Relaxed crystal structures

BaTiHO2 (P63/mmc), relaxed in r2SCAN:
{"group": "P6_3/mmc", "cell": {"a": 5.772, "c": 13.925}, "sites": [["Ba", "2b", 0, 0, 0.25], ["Ba", "4f", "1/3", "2/3", 0.08], ["Ti", "2a", 0, 0, 0], ["Ti", "4f", "1/3", "2/3", 0.8457], ["H", "6h", 0.516, 0.032, 0.25], ["O", "12k", 0.8355, 0.671, 0.0843]]}

BaTiHO2 (P63/mmc), no spin, relaxed in r2SCAN:
{"group": "P6_3/mmc", "cell": {"a": 5.79, "c": 13.851}, "sites": [["Ba", "2b", 0, 0, 0.25], ["Ba", "4f", "1/3", "2/3", 0.0799], ["Ti", "2a", 0, 0, 0], ["Ti", "4f", "1/3", "2/3", 0.8477], ["H", "6h", 0.5183, 0.0366, 0.25], ["O", "12k", 0.8348, 0.6696, 0.085]]}

Ba2LaTi3H3O6 (P63/mmc), relaxed in r2SCAN:
{"group": "P6_3/mmc", "cell": {"a": 5.729, "c": 13.577}, "sites": [["La", "2b", 0, 0, 0.25], ["Ba", "4f", "1/3", "2/3", 0.0809], ["Ti", "2a", 0, 0, 0], ["Ti", "4f", "1/3", "2/3", 0.8393], ["H", "6h", 0.5054, 0.0108, 0.25], ["O", "12k", 0.8395, 0.679, 0.089]]}

Sr2LaTi3H3O6 (P63/mmc), relaxed in r2SCAN:
{"group": "P6_3/mmc", "cell": {"a": 5.609, "c": 13.536}, "sites": [["La", "2b", 0, 0, 0.25], ["Sr", "4f", "1/3", "2/3", 0.0755], ["Ti", "2a", 0, 0, 0], ["Ti", "4f", "1/3", "2/3", 0.8381], ["H", "6h", 0.5001, 0.0002, 0.25], ["O", "12k", 0.8376, 0.6752, 0.0867]]}

Ba2La2Ti4H3O9 (P63/mmc), relaxed in r2SCAN:
{"group": "P6_3/mmc", "cell": {"a": 5.671, "c": 18.176}, "sites": [["La", "2a", 0, 0, 0], ["La", "2d", "1/3", "2/3", 0.75], ["Ba", "4f", "1/3", "2/3", 0.1238], ["Ti", "4f", "1/3", "2/3", 0.5624], ["Ti", "4e", 0, 0, 0.1836], ["O", "6g", 0.5, 0, 0], ["O", "12k", 0.831, 0.662, 0.1266], ["H", "6h", 0.162, 0.324, 0.25]]}

Ba4La2HfTi5H6O12 (P-3m1), relaxed in r2SCAN:
{"group": "P-3m1", "cell": {"a": 5.78, "c": 13.723}, "sites": [["Ti", "1a", 0, 0, 0], ["Hf", "1b", 0, 0, 0.5], ["La", "2c", 0, 0, 0.24], ["Ba", "2d", "1/3", "2/3", 0.0792], ["Ba", "2d", "1/3", "2/3", 0.4149], ["Ti", "2d", "1/3", "2/3", 0.8408], ["Ti", "2d", "1/3", "2/3", 0.666], ["H", "6i", 0.5046, 0.4954, 0.2472], ["O", "6i", 0.8392, 0.1608, 0.0886], ["O", "6i", 0.8357, 0.1643, 0.4085]]}

Ba3Ti3H2O6 (Cmcm), relaxed in r2SCAN:
{"group": "Cmcm", "cell": {"a": 5.769, "b": 10.09, "c": 13.994}, "sites": [["Ba", "4c", 0, -0.0012, 0.25], ["Ba", "8f", 0, 0.3342, 0.0815], ["Ti", "4a", 0, 0, 0], ["Ti", "8f", 0, 0.3333, 0.8508], ["H", "8g", 0.7852, 0.7372, 0.25], ["O", "8f", 0, 0.8366, 0.0871], ["O", "16h", 0.2481, 0.5839, 0.085]]}

Ba3Sr2LaTi6H6O12 (P-6m2), relaxed in r2SCAN:
{"group": "P-6m2", "cell": {"a": 5.695, "c": 13.719}, "sites": [["La", "1a", 0, 0, 0], ["Ba", "1b", 0, 0, 0.5], ["Sr", "2h", "1/3", "2/3", 0.1721], ["Ba", "2i", "2/3", "1/3", 0.3271], ["Ti", "2g", 0, 0, 0.2465], ["Ti", "2i", "2/3", "1/3", 0.0888], ["Ti", "2h", "1/3", "2/3", 0.405], ["H", "3j", 0.503, 0.497, 0], ["H", "3k", 0.4878, 0.5122, 0.5], ["O", "6n", 0.8395, 0.1605, 0.157], ["O", "6n", 0.1654, 0.8346, 0.3285]]}

Ba2CeTi3H3O6 (P63/mmc), relaxed in r2SCAN:
{"group": "P6_3/mmc", "cell": {"a": 5.729, "c": 13.53}, "sites": [["Ce", "2b", 0, 0, 0.25], ["Ba", "4f", "1/3", "2/3", 0.0818], ["Ti", "2a", 0, 0, 0], ["Ti", "4f", "1/3", "2/3", 0.8399], ["H", "6h", 0.5058, 0.0116, 0.25], ["O", "12k", 0.8393, 0.6786, 0.0893]]}

Ba4LaTi5H6O9 (R3m), relaxed in r2SCAN:
{"group": "R3m", "cell": {"a": 5.768, "c": 34.403}, "sites": [["Ba", "3a", 0, 0, 0], ["Ba", "3a", 0, 0, 0.8674], ["Ba", "3a", 0, 0, 0.1372], ["Ba", "3a", 0, 0, 0.402], ["La", "3a", 0, 0, 0.598], ["Ti", "3a", 0, 0, 0.3033], ["Ti", "3a", 0, 0, 0.2327], ["Ti", "3a", 0, 0, 0.6965], ["Ti", "3a", 0, 0, 0.7722], ["Ti", "3a", 0, 0, 0.5015], ["O", "9b", 0.5067, 0.4933, 0.8713], ["O", "9b", 0.5028, 0.4972, -0.0017], ["O", "9b", 0.497, 0.503, 0.1349], ["H", "9b", 0.1723, 0.8277, 0.9346], ["H", "9b", 0.8209, 0.1791, 0.0672]]}

Ba2NdTi3H3O6 (P63/mmc), relaxed in r2SCAN:
{"group": "P6_3/mmc", "cell": {"a": 5.707, "c": 13.53}, "sites": [["Ba", "4f", "1/3", "2/3", 0.0822], ["Nd", "2b", 0, 0, 0.25], ["Ti", "2a", 0, 0, 0], ["Ti", "4f", "1/3", "2/3", 0.6612], ["O", "12k", 0.1601, 0.3202, 0.5895], ["H", "6h", 0.5044, 0.0088, 0.25]]}

Ba2LaTi3H3O6 (P63/mmc), no spin, relaxed in r2SCAN:
{"group": "P6_3/mmc", "cell": {"a": 5.747, "c": 13.526}, "sites": [["La", "2b", 0, 0, 0.25], ["Ba", "4f", "1/3", "2/3", 0.0805], ["Ti", "2a", 0, 0, 0], ["Ti", "4f", "1/3", "2/3", 0.8413], ["H", "6h", 0.5086, 0.0172, 0.25], ["O", "12k", 0.8395, 0.679, 0.0895]]}

Ba2LaTi3H3O6 (P4/mmm), relaxed in r2SCAN:
{"group": "P4/mmm", "cell": {"a": 4.052, "c": 11.546}, "sites": [["La", "1a", 0, 0, 0], ["Ba", "2g", 0, 0, 0.3332], ["Ti", "2h", 0.5, 0.5, 0.1549], ["Ti", "1d", 0.5, 0.5, 0.5], ["H", "1c", 0.5, 0.5, 0], ["H", "2h", 0.5, 0.5, 0.3281], ["O", "4i", 0, 0.5, 0.1486], ["O", "2e", 0, 0.5, 0.5]]}

Ba2LaTi3H3O6 (P-3m1), relaxed in r2SCAN:
{"group": "P-3m1", "cell": {"a": 5.705, "c": 6.759}, "sites": [["La", "1a", 0, 0, 0], ["Ba", "2d", "1/3", "2/3", 0.346], ["Ti", "2d", "1/3", "2/3", 0.83], ["Ti", "1b", 0, 0, 0.5], ["H", "3e", 0.5, 0, 0], ["O", "6i", 0.8383, 0.1617, 0.318]]}
